Relaxed point defects in Zr4Ga4Cu7 (P-43m)

Each is one defect in a periodic cell, named by the atoms that it adds and removes. Nearby atoms may have rearranged, and its site needn't be the most stable one. Unless it was free, the lattice is the bulk crystal's, which may come from another functional.

One interstitial He atom (Cu7Ga4HeZr4), relaxed in r2SCAN with the lattice free:
16
Lattice="6.1581 -0.0003 0.0003 -0.0004 6.1581 0.0003 0.0004 0.0004 6.1581" pbc="T T T"
Zr 1.381 1.378 1.46
Zr 4.599 4.596 1.46
Ga 4.482 1.496 1.578
Ga 1.499 4.479 1.578
Cu 2.99 2.987 3.069
Cu 6.07 2.987 3.069
Cu 2.99 6.066 3.069
Cu 6.069 6.066 3.07
Ga 1.499 1.496 4.561
Ga 4.482 4.479 4.561
Zr 4.599 1.378 4.678
Zr 1.381 4.596 4.678
Cu 2.991 2.988 6.148
Cu 6.069 2.987 6.149
Cu 2.99 6.066 6.149
He 6.069 6.066 6.149
